Relaxed structures: Fm-3m NdS(100) on Fm-3m TaN(100)

5 cells of NdS(100) on 9 of TaN(100), with [031] along [011]; the film is strained by +2.7% and +2.7% in the plane and −0.5% along its normal. The learned potential PET-MAD placed the film on the substrate, for up to three pairs of terminations. DFT then relaxed up to 6 Å on each side of the interface, with the rest of the substrate held and the rest of the film rigid, and the same atoms of each slab alone.

The interface (54 N, 25 Nd, 25 S and 54 Ta atoms), relaxed in r2SCAN+rVV10:
158
Lattice="9.3095 0 0 0 9.3095 0 0 0 40.32" pbc="T T F"
N 2.826 3.003 7.159
N 5.929 3.003 7.159
N 9.032 3.003 7.159
N 2.826 6.106 7.159
N 5.929 6.106 7.159
N 9.032 6.106 7.159
N 2.826 9.209 7.159
N 5.929 9.209 7.159
N 9.032 9.209 7.159
Ta 1.272 1.448 7.52
Ta 4.376 1.448 7.52
Ta 7.479 1.448 7.52
Ta 1.272 4.551 7.52
Ta 4.376 4.551 7.52
Ta 7.479 4.551 7.52
Ta 1.272 7.654 7.52
Ta 4.376 7.654 7.52
Ta 7.479 7.654 7.52
Ta 2.865 3.025 9.445
Ta 5.969 3.025 9.445
Ta 9.072 3.025 9.445
Ta 2.865 6.128 9.445
Ta 5.969 6.128 9.445
Ta 9.072 6.128 9.445
Ta 2.865 9.231 9.445
Ta 5.969 9.231 9.445
Ta 9.072 9.231 9.445
N 1.314 1.476 9.697
N 4.418 1.476 9.697
N 7.521 1.476 9.697
N 1.314 4.58 9.697
N 4.418 4.58 9.697
N 7.521 4.58 9.697
N 1.314 7.683 9.697
N 4.418 7.683 9.697
N 7.521 7.683 9.697
N 2.802 3.011 11.7
N 5.905 3.011 11.7
N 9.009 3.011 11.7
N 2.802 6.114 11.7
N 5.905 6.114 11.7
N 9.009 6.114 11.7
N 2.802 9.217 11.7
N 5.905 9.217 11.7
N 9.009 9.217 11.7
Ta 1.259 1.462 11.911
Ta 4.362 1.462 11.911
Ta 7.465 1.462 11.911
Ta 1.259 4.565 11.911
Ta 4.362 4.565 11.911
Ta 7.465 4.565 11.911
Ta 1.259 7.668 11.911
Ta 4.362 7.668 11.911
Ta 7.465 7.668 11.911
Ta 3.099 0.169 13.873
Ta 6.189 0.164 13.878
Ta 9.296 0.18 13.87
Ta 3.091 3.275 13.868
Ta 6.197 3.282 13.871
Ta 9.285 3.275 13.879
Ta 3.071 6.399 13.871
Ta 6.197 6.377 13.877
Ta 9.306 6.377 13.874
N 1.53 1.713 14.177
N 4.637 1.722 14.172
N 7.725 1.711 14.207
N 1.535 4.819 14.181
N 4.62 4.83 14.165
N 7.736 4.822 14.229
N 1.52 7.934 14.217
N 4.626 7.908 14.225
N 7.748 7.92 14.166
N 6.07 0.12 16.146
N 3.04 3.15 16.13
N 3.039 0.099 16.168
N 9.193 0.168 16.15
N 6.135 3.231 16.164
N 9.239 3.194 16.179
N 3.014 6.307 16.2
N 6.148 6.3 16.167
N 9.259 6.348 16.188
Ta 1.461 1.636 16.396
Ta 4.573 1.645 16.405
Ta 7.639 1.711 16.442
Ta 4.599 4.705 16.364
Ta 1.497 4.751 16.386
Ta 1.457 7.882 16.431
Ta 7.659 7.935 16.368
Ta 7.706 4.776 16.458
Ta 4.549 7.845 16.451
Ta 2.903 3.41 18.304
Ta 6.065 6.441 18.349
Ta 0.112 0.02 18.356
Ta 3.105 0.241 18.393
Ta 6.344 0.155 18.355
Ta 6.153 3.168 18.395
Ta 9.258 3.285 18.412
Ta 9.138 6.229 18.372
Ta 3.159 6.466 18.398
N 1.505 1.728 18.634
N 4.594 1.746 18.595
N 4.594 4.802 18.552
N 1.497 4.92 18.638
N 7.77 7.88 18.585
N 7.825 1.65 18.744
N 1.515 7.827 18.743
N 7.591 4.809 18.791
N 4.674 8.034 18.812
S 2.367 0.346 21.278
Nd 8.654 1.239 21.264
S 6.002 2.292 21.29
S 0.406 3.946 21.274
Nd 7.013 5.067 21.289
S 4.024 5.907 21.309
Nd 1.262 6.971 21.256
Nd 5.086 8.605 21.316
Nd 3.318 3.046 21.463
S 7.835 7.791 21.46
Nd 2.252 0.361 24.171
S 8.761 1.284 24.173
Nd 5.944 2.224 24.169
S 3.146 3.171 24.239
Nd 0.395 4.061 24.154
S 6.896 5.007 24.192
Nd 4.095 5.948 24.169
S 1.309 6.863 24.169
Nd 7.827 7.809 24.202
S 5.036 8.739 24.2
S 2.236 0.362 27.048
Nd 8.752 1.294 27.048
S 5.96 2.224 27.048
Nd 3.167 3.155 27.048
S 0.374 4.086 27.048
Nd 6.89 5.017 27.048
S 4.098 5.948 27.048
Nd 1.305 6.879 27.048
S 7.821 7.81 27.048
Nd 5.028 8.741 27.048
Nd 2.239 0.367 29.988
S 8.752 1.298 29.964
Nd 5.963 2.229 29.988
S 3.166 3.16 29.964
Nd 0.377 4.09 29.988
S 6.89 5.022 29.964
Nd 4.101 5.952 29.988
S 1.304 6.884 29.964
Nd 7.825 7.814 29.988
S 5.028 8.746 29.964
Nd 8.753 1.296 32.769
Nd 3.167 3.157 32.769
Nd 6.891 5.019 32.769
Nd 1.305 6.881 32.769
Nd 5.029 8.743 32.769
S 2.237 0.366 33.016
S 5.961 2.228 33.016
S 0.375 4.09 33.016
S 4.099 5.952 33.016
S 7.823 7.814 33.016

The strained slab of Fm-3m NdS(100) alone (25 Nd and 25 S atoms), relaxed in r2SCAN+rVV10:
50
Lattice="9.3095 0 0 0 9.3095 0 0 0 25.6" pbc="T T F"
S 2.01 0.192 6.965
S 5.734 2.054 6.965
S 0.148 3.916 6.965
S 3.872 5.778 6.965
S 7.596 7.64 6.965
Nd 8.527 1.123 7.262
Nd 2.941 2.985 7.262
Nd 6.665 4.848 7.262
Nd 1.079 6.709 7.262
Nd 4.803 8.571 7.262
Nd 2.011 0.192 9.904
Nd 5.734 2.054 9.904
Nd 0.149 3.915 9.904
Nd 3.872 5.778 9.904
Nd 7.595 7.64 9.904
S 8.527 1.123 9.993
S 2.941 2.985 9.993
S 6.665 4.846 9.993
S 1.079 6.708 9.993
S 4.803 8.57 9.993
S 2.011 0.19 12.8
Nd 8.528 1.121 12.8
S 5.735 2.052 12.8
Nd 2.942 2.983 12.8
S 0.149 3.914 12.8
Nd 6.666 4.845 12.8
S 3.873 5.776 12.8
Nd 1.08 6.707 12.8
S 7.597 7.638 12.8
Nd 4.804 8.569 12.8
Nd 2.014 0.195 15.74
S 8.527 1.126 15.717
Nd 5.738 2.056 15.74
S 2.942 2.988 15.717
Nd 0.152 3.918 15.74
S 6.665 4.85 15.717
Nd 3.876 5.78 15.74
S 1.08 6.712 15.717
Nd 7.6 7.642 15.74
S 4.803 8.574 15.717
Nd 8.528 1.123 18.521
Nd 2.943 2.985 18.521
Nd 6.666 4.847 18.521
Nd 1.081 6.709 18.521
Nd 4.804 8.571 18.521
S 2.013 0.194 18.769
S 5.736 2.056 18.769
S 0.151 3.918 18.769
S 3.874 5.779 18.769
S 7.598 7.641 18.769
